Relaxed point defects in Tm2OS2 (P21/c)

Each is one defect in a periodic cell, named by the atoms that it adds and removes. Nearby atoms may have rearranged, and its site needn't be the most stable one. Unless it was free, the lattice is the bulk crystal's, which may come from another functional.

One O vacancy (O11S24Tm24, charge +1, atomic moments summing to 0.6 μB), loosely relaxed in r2SCAN:
59
Lattice="-1.1227 -6.7546 6.6601 -7.0174 0 -6.6532 9.2628 -6.7546 -6.667" pbc="T T T"
O 0.927 -7.338 -10.95
S 3.059 -9.122 -9.49
Tm 0.79 -7.799 -8.794
Tm 4.445 -7.194 -8.252
Tm -1.537 -3.718 -8.309
Tm 1.936 -11.086 -7.885
Tm 1.904 -4.266 -7.82
O 0.309 -9.567 -7.665
S -0.219 -5.85 -7.24
S -3.51 -4.879 -6.858
S 4.577 -4.914 -6.889
S 5.795 -8.637 -6.425
S -2.364 -1.859 -6.448
S 2.477 -7.647 -6.226
S -5.629 -0.926 -6.18
O 1.891 -10.726 -5.702
O 1.891 -3.952 -5.673
Tm 0.302 -9.164 -5.476
Tm 3.755 -9.783 -5.016
Tm -2.095 -6.399 -4.998
Tm 6.069 -6.384 -4.973
Tm -4.345 -3.03 -4.999
Tm 1.39 -12.56 -4.654
Tm 1.372 -5.771 -4.521
O -0.206 -7.339 -4.347
S -0.825 -4.276 -3.863
S -0.738 -11.066 -3.788
S 3.918 -12.061 -3.528
S -4.09 -5.242 -3.521
S 4.07 -5.243 -3.542
S -2.91 -8.258 -3.132
S 5.203 -8.271 -3.13
S -2.898 -1.524 -3.105
S 1.958 -9.208 -2.835
S 1.963 -2.486 -2.823
O 1.348 -6.146 -2.345
Tm -0.24 -7.704 -2.165
Tm -0.221 -0.988 -2.143
Tm 5.447 -10.512 -1.652
Tm -4.915 -7.105 -1.667
Tm 3.215 -7.096 -1.664
Tm -2.624 -3.762 -1.647
Tm 0.825 -4.351 -1.166
O -0.767 -9.512 -0.995
O -0.764 -2.795 -0.988
S 6.767 -12.626 -0.506
S -1.368 -5.87 -0.509
S -4.651 -4.875 -0.198
S 4.657 -8.645 0.205
S 1.391 -7.638 0.526
O 0.782 -3.971 1.019
Tm -0.819 -9.133 1.189
Tm -0.796 -2.411 1.188
Tm 2.65 -9.767 1.655
Tm -3.23 -6.404 1.681
Tm 0.24 -5.785 2.144
O -1.347 -7.34 2.345
S -1.974 -4.265 2.835
O 0.22 -6.149 4.321

One S vacancy (O12S23Tm24, charge +2), loosely relaxed in r2SCAN:
59
Lattice="-1.1227 -6.7546 6.6601 -7.0174 0 -6.6532 9.2628 -6.7546 -6.667" pbc="T T T"
O 0.823 -7.388 -11
S 3.014 -9.333 -9.471
O 2.55 -6.179 -9.128
Tm 0.865 -7.739 -8.838
Tm -1.525 -3.745 -8.326
Tm 4.212 -7.271 -8.236
Tm 1.942 -4.377 -7.878
Tm 1.965 -11.148 -7.767
O 0.407 -9.521 -7.603
S -0.225 -5.883 -7.22
S -3.521 -4.883 -6.848
S 5.765 -8.649 -6.476
S -2.355 -1.92 -6.461
S 2.514 -7.626 -6.132
S -5.655 -0.901 -6.081
O 1.944 -3.985 -5.702
O 1.95 -10.733 -5.585
Tm 0.324 -9.139 -5.418
Tm 3.763 -9.651 -5.013
Tm -2.097 -6.385 -4.974
Tm 5.988 -6.406 -5.042
Tm -4.377 -3.015 -4.992
Tm 1.19 -12.569 -4.614
Tm 1.358 -5.735 -4.483
O -0.201 -7.324 -4.313
S -0.884 -11.03 -3.882
S -0.847 -4.217 -3.85
S 4.036 -5.256 -3.574
S -4.086 -5.224 -3.475
S 5.198 -8.272 -3.116
S -2.922 -8.248 -3.12
S -3.027 -1.206 -3.146
S 2.008 -9.287 -2.852
S 1.966 -2.494 -2.805
O 1.345 -6.16 -2.323
Tm -0.24 -0.97 -2.166
Tm -0.229 -7.735 -2.147
Tm -2.666 -3.712 -1.657
Tm 5.602 -10.401 -1.56
Tm -4.922 -7.136 -1.641
Tm 3.218 -7.092 -1.644
Tm 0.82 -4.345 -1.173
O -0.743 -9.557 -1.027
O -0.8 -2.77 -1.006
S -1.384 -5.844 -0.558
S 6.787 -12.608 -0.487
S 3.515 -11.679 -0.411
S -4.666 -4.921 -0.04
S 4.682 -8.626 0.224
S 1.404 -7.631 0.534
O 0.753 -3.972 1.014
Tm -0.75 -9.184 1.147
Tm -0.846 -2.439 1.175
Tm -3.057 -6.481 1.524
Tm 2.684 -9.777 1.627
Tm 0.281 -5.775 2.18
O -1.276 -7.373 2.31
S -2.15 -4.329 2.839
O 0.221 -6.165 4.346

One S vacancy (O12S23Tm24, charge +1, atomic moments summing to 0.5 μB), loosely relaxed in r2SCAN:
59
Lattice="-1.1227 -6.7546 6.6601 -7.0174 0 -6.6532 9.2628 -6.7546 -6.667" pbc="T T T"
O 0.862 -7.372 -10.998
S 3.046 -9.299 -9.466
O 2.519 -6.175 -9.077
Tm 0.867 -7.746 -8.832
Tm 4.256 -7.203 -8.257
Tm -1.529 -3.734 -8.321
Tm 1.941 -4.367 -7.862
Tm 1.95 -11.131 -7.795
O 0.371 -9.54 -7.641
S -0.233 -5.875 -7.21
S -3.521 -4.884 -6.859
S 5.761 -8.653 -6.455
S -2.355 -1.888 -6.45
S 2.531 -7.656 -6.115
S -5.636 -0.893 -6.088
O 1.923 -3.972 -5.689
O 1.929 -10.732 -5.617
Tm 0.323 -9.145 -5.463
Tm 3.794 -9.779 -4.956
Tm -2.096 -6.398 -4.99
Tm 6.01 -6.405 -5.03
Tm -4.369 -3.022 -5.002
Tm 1.261 -12.553 -4.57
Tm 1.365 -5.752 -4.501
O -0.207 -7.336 -4.326
S -0.859 -11.026 -3.872
S -0.846 -4.235 -3.858
S 4.043 -5.248 -3.564
S -4.082 -5.231 -3.498
S -2.927 -8.255 -3.126
S 5.215 -8.243 -3.122
S -2.997 -1.324 -3.123
S 1.985 -9.271 -2.825
S 1.959 -2.491 -2.802
O 1.34 -6.162 -2.334
Tm -0.236 -7.737 -2.158
Tm -0.239 -0.973 -2.161
Tm 5.535 -10.45 -1.652
Tm 3.216 -7.101 -1.661
Tm -4.918 -7.12 -1.647
Tm -2.67 -3.719 -1.647
Tm 0.809 -4.355 -1.174
O -0.757 -9.549 -1.016
O -0.79 -2.776 -1.007
S 6.778 -12.612 -0.503
S -1.389 -5.859 -0.542
S 3.51 -11.662 -0.338
S -4.659 -4.916 -0.102
S 4.67 -8.633 0.2
S 1.395 -7.628 0.536
O 0.765 -3.971 1.003
Tm -0.776 -9.158 1.157
Tm -0.83 -2.421 1.172
Tm 2.675 -9.779 1.627
Tm -3.158 -6.426 1.621
Tm 0.254 -5.768 2.171
O -1.32 -7.353 2.324
S -2.036 -4.295 2.814
O 0.222 -6.165 4.34

One Tm vacancy (O12S24Tm23, charge -3), loosely relaxed in r2SCAN:
59
Lattice="-1.1227 -6.7546 6.6601 -7.0174 0 -6.6532 9.2628 -6.7546 -6.667" pbc="T T T"
O 0.971 -7.319 -11.001
S 3.085 -9.24 -9.478
O 2.478 -6.142 -8.958
Tm 0.893 -7.707 -8.768
Tm 4.385 -7.116 -8.288
Tm -1.537 -3.724 -8.327
Tm 1.952 -11.114 -7.773
Tm 1.942 -4.371 -7.816
O 0.355 -9.546 -7.675
S -0.301 -5.798 -7.153
S -3.546 -4.884 -6.877
S -2.384 -1.882 -6.452
S 5.81 -8.629 -6.445
S 2.438 -7.541 -6.213
S -5.662 -0.912 -6.164
O 1.717 -10.862 -5.712
O 1.9 -3.941 -5.654
Tm 0.466 -9.192 -5.497
Tm 6.071 -6.451 -5.005
Tm -2.065 -6.418 -5.003
Tm -4.386 -3.029 -5.001
Tm 1.47 -12.512 -4.455
Tm 1.377 -5.782 -4.531
O -0.206 -7.355 -4.315
S -0.827 -4.274 -3.868
S -0.831 -11.02 -3.81
S -4.085 -5.257 -3.559
S 4.04 -5.233 -3.56
S 4.042 -12.084 -3.503
S -2.932 -1.585 -3.15
S -2.932 -8.255 -3.133
S 5.352 -8.108 -3.039
S 1.941 -2.513 -2.807
S 1.968 -9.248 -2.684
O 1.357 -6.172 -2.345
Tm -0.192 -7.774 -2.17
Tm -0.264 -0.996 -2.165
Tm 5.46 -10.443 -1.798
Tm -4.924 -7.095 -1.675
Tm 3.255 -7.13 -1.702
Tm -2.714 -3.73 -1.591
Tm 0.791 -4.378 -1.178
O -0.8 -9.53 -0.972
O -0.773 -2.817 -1.019
S 6.707 -12.624 -0.689
S -1.364 -5.895 -0.561
S 3.53 -11.601 -0.2
S -4.643 -4.982 -0.212
S 4.652 -8.613 0.196
S 1.374 -7.619 0.589
O 0.755 -3.973 0.987
Tm -0.816 -9.141 1.179
Tm -0.856 -2.371 1.16
Tm 2.669 -9.779 1.641
Tm -3.292 -6.363 1.676
Tm 0.199 -5.753 2.167
O -1.371 -7.339 2.332
S -1.958 -4.257 2.757
O 0.212 -6.181 4.308

One Tm vacancy (O12S24Tm23, charge -2, atomic moments summing to 0.7 μB), loosely relaxed in r2SCAN:
59
Lattice="-1.1227 -6.7546 6.6601 -7.0174 0 -6.6532 9.2628 -6.7546 -6.667" pbc="T T T"
O 0.961 -7.312 -11.001
S 3.079 -9.229 -9.487
O 2.452 -6.128 -8.971
Tm 0.879 -7.713 -8.781
Tm 4.332 -7.068 -8.324
Tm -1.537 -3.721 -8.317
Tm 1.947 -11.106 -7.792
Tm 1.934 -4.359 -7.812
O 0.331 -9.563 -7.7
S -0.292 -5.823 -7.16
S -3.536 -4.891 -6.873
S 5.827 -8.573 -6.491
S -2.381 -1.866 -6.437
S 2.474 -7.576 -6.221
S -5.639 -0.904 -6.151
O 1.695 -10.865 -5.74
O 1.896 -3.943 -5.645
Tm 0.449 -9.189 -5.516
Tm -2.066 -6.429 -5.008
Tm 6.082 -6.355 -4.964
Tm -4.362 -3.038 -4.995
Tm 1.458 -12.501 -4.469
Tm 1.382 -5.79 -4.532
O -0.202 -7.358 -4.325
S -0.823 -4.28 -3.855
S -0.831 -10.992 -3.81
S -4.086 -5.27 -3.557
S 4.037 -12.08 -3.522
S 4.038 -5.226 -3.55
S -2.936 -8.253 -3.127
S 5.33 -8.149 -3.129
S -2.929 -1.593 -3.102
S 1.949 -2.507 -2.783
S 1.962 -9.253 -2.697
O 1.356 -6.171 -2.345
Tm -0.192 -7.78 -2.178
Tm -0.249 -1.016 -2.156
Tm 5.433 -10.451 -1.807
Tm -4.92 -7.081 -1.653
Tm 3.249 -7.132 -1.715
Tm -2.673 -3.808 -1.642
Tm 0.8 -4.383 -1.168
O -0.803 -9.531 -0.967
O -0.794 -2.819 -0.974
S 6.647 -12.69 -0.658
S -1.356 -5.912 -0.545
S 3.512 -11.597 -0.198
S -4.627 -4.908 -0.203
S 4.652 -8.614 0.174
S 1.376 -7.623 0.583
O 0.779 -3.984 1
Tm -0.814 -9.14 1.183
Tm -0.78 -2.379 1.205
Tm 2.665 -9.769 1.646
Tm -3.278 -6.363 1.688
Tm 0.213 -5.77 2.176
O -1.369 -7.342 2.348
S -1.949 -4.256 2.764
O 0.206 -6.18 4.328

One interstitial O atom (O13S24Tm24, charge -2), loosely relaxed in r2SCAN:
61
Lattice="-1.1227 -6.7546 6.6601 -7.0174 0 -6.6532 9.2628 -6.7546 -6.667" pbc="T T T"
O 0.87 -7.385 -10.974
S 3.118 -9.226 -9.409
O 2.468 -6.157 -9.048
Tm 0.91 -7.772 -8.827
Tm 4.392 -7.057 -8.422
Tm -1.569 -3.698 -8.29
Tm 1.907 -4.384 -7.857
Tm 1.914 -11.16 -7.814
O 0.331 -9.5 -7.597
S -0.293 -5.88 -7.264
S -3.55 -4.866 -6.847
S 5.603 -8.405 -6.525
S -2.376 -1.827 -6.406
S 2.441 -7.593 -6.11
S -5.695 -0.969 -6.111
O 1.883 -3.949 -5.7
O 1.868 -10.705 -5.617
Tm 0.319 -9.139 -5.492
Tm 3.779 -9.763 -5.051
Tm -2.12 -6.384 -4.975
Tm 6.046 -6.386 -4.989
Tm -4.372 -2.983 -4.934
Tm 1.339 -12.575 -4.557
Tm 1.33 -5.72 -4.51
O -0.237 -7.323 -4.353
S -0.845 -4.235 -3.957
S -0.82 -10.991 -3.837
S 4.155 -11.963 -3.594
S -4.086 -5.269 -3.483
S 4.054 -5.234 -3.542
S -2.97 -8.3 -3.155
S 5.219 -8.279 -3.146
S -2.902 -1.535 -3.101
S 2.019 -9.272 -2.776
S 1.917 -2.53 -2.83
O 1.368 -6.184 -2.372
Tm -0.185 -7.836 -2.249
Tm -0.314 -0.994 -2.188
Tm 3.239 -7.09 -1.681
Tm 5.498 -10.488 -1.645
Tm -4.945 -7.18 -1.585
Tm -2.697 -3.737 -1.424
Tm 0.764 -4.396 -1.15
O -0.786 -9.558 -1.014
O -0.741 -2.801 -1.03
S -1.369 -6.059 -0.845
S 6.747 -12.623 -0.433
S -4.875 -4.911 -0.266
S 3.468 -11.609 -0.231
S 4.637 -8.607 0.201
S 1.401 -7.624 0.521
O -2.41 -4.06 0.698
O 0.733 -4.044 1.034
Tm -0.836 -9.085 1.139
Tm -0.982 -2.6 1.211
Tm -2.967 -5.948 1.449
Tm 2.635 -9.772 1.627
O -1.29 -7.262 2.267
Tm 0.36 -5.808 2.265
S -1.751 -4.333 3.275
O 0.218 -6.27 4.392

One interstitial S atom (O12S25Tm24, charge -2), loosely relaxed in r2SCAN:
61
Lattice="-1.1227 -6.7546 6.6601 -7.0174 0 -6.6532 9.2628 -6.7546 -6.667" pbc="T T T"
O 0.87 -7.362 -10.854
S 2.94 -9.374 -9.535
O 2.412 -6.191 -8.962
Tm 0.872 -7.802 -8.767
Tm 4.297 -7.114 -8.399
Tm -1.538 -3.717 -8.337
Tm 1.925 -4.37 -7.852
Tm 1.875 -11.235 -7.783
O 0.302 -9.594 -7.592
S -0.273 -5.865 -7.222
S -3.509 -4.896 -6.893
S 4.587 -4.916 -6.848
S 5.641 -8.395 -6.58
S -2.354 -1.887 -6.517
S 2.473 -7.649 -6.131
S -5.409 -0.771 -5.98
O 1.916 -3.95 -5.71
O 1.912 -10.693 -5.619
Tm 0.345 -9.156 -5.479
Tm 3.873 -9.813 -5.079
Tm -2.096 -6.357 -4.987
Tm -4.329 -3.051 -5.033
Tm 6.049 -6.419 -4.937
Tm 1.342 -12.478 -4.465
Tm 1.365 -5.742 -4.544
O -0.205 -7.323 -4.366
S -0.79 -4.213 -3.955
S -0.832 -10.968 -3.824
S 3.95 -11.968 -3.536
S -4.028 -5.194 -3.531
S 4.058 -5.243 -3.546
S -2.914 -8.277 -3.182
S -2.98 -1.522 -3.155
S 5.224 -8.34 -3.118
S 1.962 -2.486 -2.867
S 2.007 -9.27 -2.779
O 1.389 -6.175 -2.405
Tm -0.181 -7.794 -2.243
Tm -4.883 -7.085 -1.769
Tm 3.225 -7.102 -1.677
Tm 5.403 -10.513 -1.563
Tm -2.623 -3.682 -1.504
Tm 0.785 -4.336 -1.268
O -0.695 -2.662 -1.145
O -0.76 -9.55 -1.044
S -1.344 -5.966 -0.866
S -4.783 -4.867 -0.326
S 6.875 -12.812 -0.112
S 4.633 -8.592 0.218
S 1.378 -7.552 0.549
O 0.807 -3.867 0.867
Tm -0.697 -2.104 0.977
Tm -0.792 -9.106 1.094
S -2.283 -4.012 1.224
Tm 2.634 -9.733 1.633
Tm -3.348 -6.366 1.62
O -1.367 -7.317 2.134
Tm -0.031 -5.533 2.101
S -2.185 -5.114 3.752
O 0.298 -6.229 4.238
Tm -1.419 -7.621 4.318

One interstitial S atom (O12S25Tm24, charge -1, atomic moments summing to 0.7 μB), loosely relaxed in r2SCAN:
61
Lattice="-1.1227 -6.7546 6.6601 -7.0174 0 -6.6532 9.2628 -6.7546 -6.667" pbc="T T T"
O 0.882 -7.336 -10.907
S 2.94 -9.36 -9.543
O 2.417 -6.187 -8.975
Tm 0.864 -7.782 -8.793
Tm 4.293 -7.117 -8.386
Tm -1.531 -3.726 -8.352
Tm 1.924 -4.366 -7.852
Tm 1.916 -11.198 -7.783
O 0.304 -9.573 -7.601
S -0.269 -5.864 -7.222
S -3.514 -4.892 -6.9
S 4.588 -4.924 -6.843
S 5.685 -8.465 -6.575
S -2.354 -1.904 -6.523
S 2.495 -7.644 -6.136
S -5.419 -0.776 -5.99
O 1.91 -3.944 -5.708
O 1.917 -10.692 -5.632
Tm 0.348 -9.139 -5.486
Tm 3.858 -9.804 -5.053
Tm -2.098 -6.357 -4.996
Tm 6.042 -6.417 -4.962
Tm -4.329 -3.058 -5.044
Tm 1.348 -12.47 -4.473
Tm 1.364 -5.743 -4.545
O -0.208 -7.317 -4.366
S -0.838 -10.975 -3.862
S -0.807 -4.211 -3.94
S 4.055 -5.242 -3.554
S 3.959 -11.974 -3.534
S -4.057 -5.209 -3.545
S -2.918 -8.271 -3.179
S -2.979 -1.522 -3.161
S 5.23 -8.318 -3.125
S 7.074 -11.794 -2.948
S 1.951 -2.487 -2.856
S 1.998 -9.265 -2.782
O 1.375 -6.169 -2.4
Tm -0.199 -7.771 -2.233
Tm -4.888 -7.099 -1.755
Tm 3.221 -7.094 -1.689
Tm -2.633 -3.691 -1.583
Tm 5.372 -10.464 -1.54
Tm 0.784 -4.346 -1.26
O -0.76 -9.548 -1.054
O -0.722 -2.688 -1.121
S -1.371 -5.931 -0.808
S -4.732 -4.862 -0.31
S 6.863 -12.788 -0.243
S 4.618 -8.581 0.216
S 1.369 -7.556 0.545
O 0.797 -3.886 0.881
Tm -0.678 -2.122 0.988
Tm -0.8 -9.114 1.088
S -2.272 -4.035 1.524
Tm 2.631 -9.735 1.638
Tm -3.365 -6.431 1.601
O -1.368 -7.318 2.149
Tm 0.073 -5.613 2.094
Tm -1.409 -7.654 4.318
O 0.287 -6.226 4.257

One interstitial Tm atom (O12S24Tm25, charge +3), loosely relaxed in r2SCAN:
61
Lattice="-1.1227 -6.7546 6.6601 -7.0174 0 -6.6532 9.2628 -6.7546 -6.667" pbc="T T T"
O 0.955 -7.225 -10.919
S 3.064 -9.26 -9.502
O 2.435 -6.121 -8.934
Tm 0.862 -7.718 -8.769
Tm -1.531 -3.774 -8.354
Tm 4.28 -7.057 -8.329
Tm 1.893 -11.126 -7.822
Tm 1.924 -4.356 -7.756
O 0.325 -9.582 -7.689
S -0.286 -5.862 -7.18
S -3.554 -4.924 -6.903
S 5.638 -8.513 -6.468
S -2.333 -1.945 -6.504
S 2.437 -7.61 -6.171
S -5.285 -0.65 -5.902
O 1.902 -10.668 -5.695
O 1.882 -3.95 -5.61
Tm 0.268 -9.12 -5.546
Tm -2.091 -6.465 -5.073
Tm -4.292 -3.12 -5.113
Tm 6.053 -6.351 -4.956
Tm 3.665 -9.655 -4.947
Tm 1.377 -5.789 -4.511
Tm 1.348 -12.304 -4.366
O -0.233 -7.345 -4.36
S -0.884 -10.93 -3.889
S -0.834 -4.262 -3.9
S -4.16 -5.352 -3.646
S 4.05 -11.952 -3.521
S 4.024 -5.274 -3.535
S -2.948 -8.266 -3.14
S 5.242 -8.278 -3.135
S -2.992 -1.552 -3.102
S 1.944 -9.296 -2.813
S 1.906 -2.522 -2.691
O 1.308 -6.207 -2.344
Tm -0.24 -7.815 -2.232
Tm -2.677 -3.88 -2.199
Tm -0.269 -1.029 -2.202
Tm -4.908 -7.172 -1.682
Tm 3.212 -7.143 -1.698
Tm 5.437 -10.499 -1.627
Tm 0.818 -4.432 -1.17
O -0.774 -9.562 -1.014
O -0.889 -2.813 -0.824
S -1.418 -5.927 -0.598
S 6.813 -12.727 -0.498
S 3.49 -11.647 -0.17
S -4.524 -4.853 -0.213
S 4.615 -8.643 0.17
S 1.352 -7.637 0.537
Tm -2.303 -3.842 0.57
O 0.741 -3.927 1.002
Tm -0.8 -9.141 1.122
Tm -0.288 -1.947 1.27
Tm 2.66 -9.79 1.673
Tm -3.408 -6.65 1.737
Tm 0.247 -5.826 2.184
O -1.404 -7.367 2.337
S -1.933 -4.369 2.946
O 0.22 -6.222 4.351

One interstitial Tm atom (O12S24Tm25, charge +2, atomic moments summing to 0.9 μB), loosely relaxed in r2SCAN:
61
Lattice="-1.1227 -6.7546 6.6601 -7.0174 0 -6.6532 9.2628 -6.7546 -6.667" pbc="T T T"
O 0.963 -7.253 -10.914
S 3.109 -9.265 -9.495
O 2.432 -6.124 -8.939
Tm 0.877 -7.729 -8.774
Tm -1.544 -3.78 -8.351
Tm 4.291 -7.043 -8.333
Tm 1.906 -11.133 -7.832
Tm 1.919 -4.356 -7.761
O 0.335 -9.581 -7.689
S -0.292 -5.873 -7.19
S -3.576 -4.926 -6.898
S 5.641 -8.538 -6.494
S -2.338 -1.973 -6.496
S 2.439 -7.6 -6.162
S -5.218 -0.641 -5.868
O 1.905 -10.659 -5.7
O 1.882 -3.97 -5.619
Tm 0.273 -9.118 -5.54
Tm -2.1 -6.457 -5.052
Tm 3.684 -9.67 -4.965
Tm 6.062 -6.376 -4.962
Tm -4.259 -3.145 -5.033
Tm 1.352 -5.781 -4.497
Tm 1.347 -12.296 -4.376
O -0.239 -7.347 -4.352
S -0.887 -10.947 -3.893
S -0.869 -4.261 -3.868
S -4.201 -5.42 -3.657
S 4.019 -11.928 -3.521
S 4.026 -5.285 -3.541
S -2.938 -8.289 -3.141
S 5.244 -8.287 -3.135
S -2.953 -1.443 -3.086
S 1.935 -9.29 -2.821
S 1.909 -2.507 -2.724
O 1.304 -6.196 -2.341
Tm -0.249 -7.81 -2.212
Tm -2.848 -3.788 -2.154
Tm -0.301 -1.005 -2.237
Tm -4.898 -7.155 -1.684
Tm 3.2 -7.14 -1.694
Tm 5.454 -10.513 -1.633
Tm 0.788 -4.396 -1.195
O -0.782 -9.577 -1.02
O -0.833 -2.742 -0.844
S -1.436 -5.923 -0.642
S 6.854 -12.737 -0.421
S 3.506 -11.651 -0.17
S -4.508 -4.85 -0.193
S 4.62 -8.642 0.17
S 1.343 -7.671 0.501
Tm -2.196 -3.835 0.583
O 0.675 -3.926 1.009
Tm -0.825 -9.17 1.134
Tm -0.242 -1.899 1.199
Tm 2.655 -9.791 1.67
Tm -3.41 -6.617 1.706
Tm 0.26 -5.849 2.175
O -1.379 -7.384 2.286
S -1.97 -4.462 3
O 0.213 -6.224 4.364

O in place of one Tm atom (O13S24Tm23, charge +1), loosely relaxed in r2SCAN:
60
Lattice="-1.1227 -6.7546 6.6601 -7.0174 0 -6.6532 9.2628 -6.7546 -6.667" pbc="T T T"
O 0.073 -4.601 -9.85
Tm 0.92 -7.735 -9.006
O 2.49 -6.322 -8.848
Tm 4.229 -7.261 -8.277
Tm -1.456 -4.008 -8.182
Tm 1.988 -4.476 -7.93
Tm 1.914 -11.205 -7.642
O 0.476 -9.458 -7.619
S -0.159 -6.026 -7.07
S -3.531 -4.953 -6.803
S -2.35 -1.993 -6.62
S 5.799 -8.722 -6.52
S -5.615 -1.066 -6.269
S 2.814 -7.457 -5.897
O 2.042 -10.473 -5.677
O 1.963 -4.023 -5.739
Tm 0.661 -8.882 -5.556
Tm 6.052 -6.493 -5.053
Tm 3.857 -9.773 -4.979
Tm -1.954 -6.368 -4.992
Tm -4.398 -3.079 -5.018
O 7.76 -7.471 -4.41
Tm 1.426 -5.674 -4.421
S -1.421 -10.242 -4.284
O -0.117 -7.254 -4.236
S -0.848 -4.186 -3.9
S 5.157 -11.676 -3.588
S -4.036 -5.547 -3.519
S 4.104 -5.236 -3.53
S -2.539 -8.707 -3.299
S -3.051 -1.492 -3.229
S 5.216 -8.237 -3.076
S -6.275 -2.706 -2.866
S 1.976 -2.525 -2.945
S 1.978 -9.308 -2.823
O 1.392 -6.125 -2.28
Tm -0.336 -0.98 -2.212
Tm -0.094 -7.779 -2.094
Tm 3.244 -7.115 -1.683
Tm -2.667 -3.792 -1.717
Tm -5.123 -7.198 -1.601
Tm 5.593 -10.318 -1.428
Tm 0.823 -4.317 -1.164
O -0.804 -2.812 -1.088
O -0.727 -9.634 -1.013
S -1.361 -5.903 -0.609
S 6.724 -12.615 -0.534
S 3.522 -11.655 -0.384
S -4.648 -4.977 -0.224
S 4.644 -8.524 0.214
S 1.404 -7.692 0.47
O 0.71 -4.06 1.025
Tm -0.705 -9.214 1.12
Tm -0.798 -2.316 1.09
Tm -3.102 -6.607 1.377
Tm 2.692 -9.888 1.54
Tm 0.317 -5.875 2.149
O -1.318 -7.38 2.257
S -2.105 -4.249 2.855
O 0.14 -6.203 4.314

O in place of one Tm atom (O13S24Tm23, charge +3), loosely relaxed in r2SCAN:
60
Lattice="-1.1227 -6.7546 6.6601 -7.0174 0 -6.6532 9.2628 -6.7546 -6.667" pbc="T T T"
O 1.072 -7.242 -11.069
S 3.176 -9.22 -9.212
Tm 0.993 -7.67 -8.958
O 2.674 -6.179 -8.962
Tm 4.53 -7.088 -8.306
Tm -1.434 -3.769 -8.197
Tm 1.819 -11.126 -7.864
O 0.306 -9.417 -7.812
Tm 1.986 -4.393 -7.743
S -0.145 -5.993 -7.182
S -3.501 -4.992 -6.96
S -2.328 -1.963 -6.355
S 5.896 -8.761 -6.007
S -5.599 -0.961 -6.039
S 3.133 -6.719 -5.886
O 1.49 -10.852 -5.834
O 1.879 -3.941 -5.594
Tm 0.304 -9.129 -5.543
O 2.039 -7.766 -5.397
Tm 6.307 -6.242 -5.222
Tm -2.286 -6.516 -4.946
Tm -4.268 -3.119 -4.903
Tm 1.486 -12.419 -4.484
Tm 1.045 -5.766 -4.489
S 4.122 -11.743 -4.354
O -0.444 -7.385 -4.287
S 5.329 -8.499 -3.999
S 3.819 -5.747 -4.043
S -1.026 -4.26 -3.877
S -0.963 -11.007 -3.783
S -4.125 -5.296 -3.259
S -3.043 -8.397 -3.085
S -2.89 -1.572 -3.002
S 1.884 -9.348 -2.762
S 1.974 -2.674 -2.727
O 1.204 -6.225 -2.325
Tm -0.342 -7.853 -2.178
Tm -0.179 -1.117 -2.076
Tm 5.567 -10.355 -1.97
Tm 2.962 -7.262 -1.633
Tm -4.974 -7.281 -1.49
Tm -2.618 -3.845 -1.506
Tm 0.818 -4.468 -1.052
S 6.472 -12.683 -0.904
O -0.78 -9.599 -0.91
O -0.782 -2.895 -0.873
S -1.415 -5.983 -0.474
S 3.572 -11.495 -0.379
S 4.651 -8.595 0
S -4.777 -4.969 0.226
S 1.436 -7.639 0.61
O 0.879 -4.057 1.12
Tm -0.78 -9.181 1.243
Tm -0.655 -2.451 1.272
Tm 2.65 -9.795 1.623
Tm -3.026 -6.527 1.719
Tm 0.352 -5.854 2.313
O -1.231 -7.422 2.45
S -1.785 -4.339 2.857
O 0.234 -6.271 4.48

O in place of one Tm atom (O13S24Tm23, charge -1), loosely relaxed in r2SCAN:
60
Lattice="-1.1227 -6.7546 6.6601 -7.0174 0 -6.6532 9.2628 -6.7546 -6.667" pbc="T T T"
O 0.957 -7.32 -11.06
S 3.096 -9.249 -9.498
O 2.472 -6.149 -8.984
Tm 0.9 -7.765 -8.871
Tm 4.415 -6.968 -8.482
Tm -1.494 -3.759 -8.3
Tm 1.9 -11.128 -7.808
Tm 1.992 -4.356 -7.798
O 0.32 -9.56 -7.724
S 0.004 -6.042 -6.971
S -3.393 -4.965 -6.816
S 5.38 -8.505 -6.463
S -2.362 -1.903 -6.44
S 2.592 -7.722 -6.188
S -5.629 -0.918 -6.134
O 1.612 -10.852 -5.756
O 3.868 -8.805 -5.693
O 1.905 -3.961 -5.6
Tm 0.321 -9.213 -5.531
Tm 6.082 -6.33 -4.976
Tm -4.317 -3.078 -5.009
Tm -2.047 -6.478 -4.925
Tm 1.455 -12.49 -4.496
Tm 1.389 -5.769 -4.437
O -0.173 -7.399 -4.248
S -0.833 -11.021 -3.757
S -0.818 -4.302 -3.795
S 4.043 -12.002 -3.609
S -4.093 -5.307 -3.54
S 4.028 -5.235 -3.533
S -2.943 -8.306 -3.078
S 5.368 -8.061 -3.056
S -2.918 -1.615 -3.12
S 2.002 -9.253 -2.695
S 1.904 -2.536 -2.746
O 1.359 -6.17 -2.272
Tm -0.164 -7.813 -2.113
Tm -0.295 -1.021 -2.138
Tm 5.415 -10.416 -1.837
Tm 3.257 -7.146 -1.659
Tm -4.948 -7.119 -1.633
Tm -2.76 -3.827 -1.609
Tm 0.729 -4.389 -1.163
O -0.783 -9.606 -0.931
O -0.926 -2.796 -0.884
S 6.562 -12.704 -0.693
S -1.389 -5.927 -0.543
S 3.48 -11.585 -0.21
S -4.669 -4.955 -0.209
S 4.661 -8.645 0.228
S 1.369 -7.645 0.596
O 0.819 -4.015 0.983
Tm -0.813 -9.166 1.224
Tm -0.71 -2.415 1.249
Tm 2.655 -9.776 1.679
Tm -3.268 -6.385 1.666
Tm 0.209 -5.795 2.19
O -1.37 -7.354 2.357
S -1.953 -4.251 2.748
O 0.178 -6.204 4.337
